Relaxed point defects in NaSbSe2 (C2/c)

Each is one defect in a periodic cell, named by the atoms that it adds and removes. Nearby atoms may have rearranged, and its site needn't be the most stable one. Unless it was free, the lattice is the bulk crystal's, which may come from another functional.

One Se vacancy (Na16Sb16Se31), relaxed in r2SCAN+rVV10:
63
Lattice="-8.364 -8.5174 -0.0006 8.364 -8.5174 0.0006 -24.6965 0 11.8671" pbc="T T T"
Sb -0.818 -7.718 1.237
Se -3.202 -13.636 1.408
Se -7.347 -9.316 1.434
Se -3.205 -5.028 1.393
Sb -5.15 -11.927 1.491
Na -1.047 -11.734 1.463
Se -2.809 -9.38 1.514
Sb -9.339 -7.643 1.471
Na -5.091 -7.37 1.49
Na 3.245 -7.307 1.508
Se -7.134 -5.069 1.52
Se 1.226 -5.078 1.538
Sb -5.184 -3.366 1.452
Na -0.961 -3.078 1.485
Se -2.943 -0.823 1.533
Se -9.259 -16.203 4.35
Na -11.28 -13.948 4.425
Sb -7.156 -13.619 4.448
Se -13.533 -11.95 4.372
Se -5.175 -11.929 4.359
Sb -11.348 -9.374 4.425
Sb -2.877 -9.326 4.44
Se -9.387 -7.671 4.359
Na -11.362 -5.416 4.439
Sb -7.144 -5.116 4.444
Se -9.128 -11.929 4.513
Na -7.131 -9.645 4.515
Se -13.359 -7.723 4.472
Se -4.883 -7.651 4.532
Se -9.119 -3.427 4.468
Na -15.522 -9.72 4.613
Se -15.558 -13.626 7.323
Se -11.358 -9.366 7.33
Na -9.119 -7.407 7.333
Se -15.539 -5.119 7.333
Sb -17.547 -11.941 7.409
Na -13.325 -11.652 7.405
Se -19.728 -9.395 7.359
Sb -21.791 -7.796 7.423
Sb -13.342 -7.694 7.436
Na -17.525 -7.393 7.365
Sb -17.505 -3.414 7.416
Na -13.356 -3.105 7.407
Se -15.309 -9.387 7.529
Se -19.482 -5.115 7.466
Se -11.141 -5.124 7.472
Se -15.352 -0.933 7.478
Se -21.711 -16.197 10.305
Se -25.938 -11.976 10.303
Se -17.559 -11.907 10.287
Sb -19.553 -5.137 10.322
Na -23.7 -13.927 10.36
Sb -19.551 -13.581 10.388
Se -21.518 -11.9 10.448
Na -27.915 -9.72 10.362
Na -19.565 -9.622 10.37
Sb -15.329 -9.373 10.417
Se -17.3 -7.684 10.448
Se -25.806 -7.604 10.399
Na -23.71 -5.367 10.355
Se -21.505 -3.427 10.423
Se -21.861 -7.69 10.483
Sb -23.873 -9.232 10.919
